Relaxed point defects in Cd4SeS3 (Pmn21)

Each is one defect in a periodic cell, named by the atoms that it adds and removes. Nearby atoms may have rearranged, and its site needn't be the most stable one. Unless it was free, the lattice is the bulk crystal's, which may come from another functional.

Ge in place of one Se atom (Cd48GeS36Se11, charge -1, atomic moments summing to 0.6 μB), relaxed in r2SCAN+rVV10:
96
Lattice="8.371 7.2504 -6.8124 -8.371 7.2504 -6.8124 0 14.5008 6.8124" pbc="T T T"
Cd 0.084 13.309 -10.33
Cd 0.003 20.537 -10.339
S 2.148 12.032 -9.465
S -2.069 12.083 -9.493
Se -0.007 23.028 -9.482
Ge -0.012 15.651 -9.409
Cd -4.189 8.556 -6.953
Cd -6.338 12.113 -6.988
Cd -2.029 12.069 -6.963
Cd 6.305 12.088 -6.962
Cd -4.174 15.826 -6.977
Cd 4.093 15.834 -6.976
Cd 2.003 19.28 -6.966
Cd 4.183 8.57 -6.926
Cd 1.999 12.078 -6.939
Cd -0.11 15.686 -6.887
Cd -2.057 19.312 -6.937
Cd -0.012 8.46 -6.811
Cd -0.013 22.949 -6.838
S -6.293 9.723 -6.189
S -2.102 9.689 -6.066
S 2.077 9.689 -6.062
S 6.271 9.722 -6.091
Se -4.182 13.341 -6.091
Se 4.156 13.349 -6.088
S -0.013 20.54 -6.068
S -2.099 24.184 -6.081
S 2.069 24.187 -6.073
S -0.009 27.747 -6.109
S -0.022 13.256 -5.995
S 2.021 16.939 -6.041
S -2.153 16.983 -5.988
Cd -6.458 9.777 -3.653
Cd -6.218 16.991 -3.564
Cd 6.201 16.984 -3.56
Cd 0.003 6.016 -3.53
Cd -2.215 9.716 -3.526
Cd 2.2 9.71 -3.524
Cd 6.438 9.864 -3.523
Cd -0.01 13.2 -3.491
Cd -2.159 16.994 -3.483
Cd 2.112 16.999 -3.532
Cd -0.005 20.499 -3.531
Cd -2.144 24.231 -3.542
Cd 2.161 24.194 -3.536
Cd -4.229 6.149 -3.395
Cd 4.261 6.137 -3.412
Cd -4.186 13.366 -3.443
Cd 4.141 13.4 -3.444
Cd -4.184 20.605 -3.427
Cd 4.179 20.593 -3.426
S -2.111 4.9 -2.687
S 2.128 4.907 -2.709
Se -0.01 8.512 -2.676
S -4.315 8.58 -2.702
S 4.297 8.575 -2.697
S -6.272 12.148 -2.683
S 2.11 12.096 -2.65
S 6.238 12.239 -2.65
S -6.268 19.364 -2.686
S 6.265 19.357 -2.688
S -4.194 23.016 -2.679
S 4.209 22.995 -2.657
S -2.132 12.098 -2.647
Se -0.014 15.71 -2.639
S -4.205 15.771 -2.641
S 4.158 15.804 -2.649
S -2.103 19.38 -2.64
S 2.088 19.372 -2.649
Se -0.004 22.973 -2.649
Cd -2.08 12.062 -0.118
Cd 2.033 12.062 -0.121
Cd -4.208 15.797 -0.111
Cd 4.163 15.816 -0.117
Cd -6.339 19.315 -0.146
Cd -2.066 19.33 -0.109
Cd 2.038 19.33 -0.117
Cd 6.322 19.311 -0.147
Cd -0.028 1.178 0.005
Cd -0.037 8.455 -0.03
Cd -0.019 15.691 -0.007
S -0.016 6.043 0.74
S -2.138 9.673 0.718
S 2.066 9.674 0.717
Se -4.229 13.311 0.747
S -0.022 13.269 0.745
Se 4.166 13.334 0.748
S -2.105 16.942 0.743
S 2.06 16.948 0.748
S -0.012 20.537 0.745
Se 4.189 20.577 0.747
Se -4.21 20.58 0.76
Cd -0.003 13.256 3.286
Cd -2.151 17.01 3.282
Cd 2.138 17.006 3.288
Se -0.008 15.745 4.151

Ge in place of one Se atom (Cd48GeS36Se11, charge +1, atomic moments summing to 1.6 μB), relaxed in r2SCAN+rVV10:
96
Lattice="8.371 7.2504 -6.8124 -8.371 7.2504 -6.8124 0 14.5008 6.8124" pbc="T T T"
Cd 0 13.064 -10.369
Cd 0 20.485 -10.338
S -2.115 12.084 -9.443
S 2.116 12.083 -9.443
Ge 0.007 15.692 -9.435
Se 0.001 22.954 -9.442
Cd -4.18 8.527 -6.923
Cd 4.181 8.527 -6.922
Cd -6.338 12.049 -6.933
Cd -2.063 12.033 -6.904
Cd 2.062 12.03 -6.904
Cd 6.336 12.05 -6.932
Cd -4.203 15.769 -6.894
Cd 4.204 15.769 -6.894
Cd -2.042 19.323 -6.903
Cd 2.041 19.322 -6.903
Cd 0 8.424 -6.8
Cd -0.001 22.936 -6.799
Cd -0.001 15.672 -6.622
S -6.293 9.662 -6.061
S 6.293 9.663 -6.06
S -2.102 16.929 -6.06
S 2.101 16.928 -6.062
S 0 27.765 -6.057
S -2.09 9.659 -6.042
S 2.09 9.658 -6.042
S 0 13.233 -6.05
Se -4.197 13.288 -6.03
Se 4.196 13.288 -6.03
S 0 20.523 -6.037
S -2.083 24.178 -6.046
S 2.083 24.177 -6.046
Cd -6.108 9.766 -3.561
Cd 6.114 9.764 -3.557
Cd 0 5.944 -3.52
Cd -2.132 9.684 -3.508
Cd 2.135 9.685 -3.508
Cd 0 13.188 -3.495
Cd -6.233 16.958 -3.516
Cd -2.154 16.955 -3.506
Cd 2.154 16.954 -3.508
Cd 6.233 16.957 -3.515
Cd 0 20.473 -3.501
Cd -2.148 24.193 -3.515
Cd 2.15 24.193 -3.515
Cd -4.168 6.055 -3.424
Cd 4.168 6.056 -3.425
Cd -4.184 13.326 -3.387
Cd 4.185 13.325 -3.386
Cd -4.188 20.58 -3.403
Cd 4.187 20.58 -3.402
S -2.108 12.065 -2.651
S 2.109 12.065 -2.651
Se 0.001 15.691 -2.668
S -6.271 19.337 -2.654
S -2.103 19.335 -2.658
S 2.103 19.334 -2.658
S 6.272 19.336 -2.654
S -2.098 4.819 -2.649
S 2.1 4.819 -2.649
Se 0.002 8.426 -2.629
S -4.182 8.464 -2.625
S 4.186 8.463 -2.625
S -6.286 12.087 -2.633
S 6.288 12.087 -2.632
S -4.193 15.739 -2.642
S 4.194 15.738 -2.642
S -4.191 22.996 -2.641
Se 0.001 22.962 -2.629
S 4.193 22.996 -2.641
Cd -2.042 12.049 -0.114
Cd 2.04 12.047 -0.114
Cd -4.19 15.795 -0.104
Cd 4.19 15.795 -0.104
Cd -6.323 19.291 -0.126
Cd -2.038 19.298 -0.123
Cd 2.037 19.295 -0.124
Cd 6.323 19.293 -0.125
Cd -0.001 1.171 -0.029
Cd -0.001 8.43 0.016
Cd -0.001 15.677 -0.016
S 0 13.264 0.749
S -2.082 16.921 0.743
S 2.082 16.919 0.743
S 0 6.01 0.761
S -2.083 9.673 0.761
S 2.082 9.672 0.761
Se -4.18 13.309 0.766
Se 4.178 13.309 0.765
Se -4.186 20.547 0.757
S 0 20.509 0.76
Se 4.185 20.546 0.756
Cd 0 13.206 3.284
Cd -2.141 16.948 3.275
Cd 2.143 16.948 3.275
Se 0.001 15.695 4.157
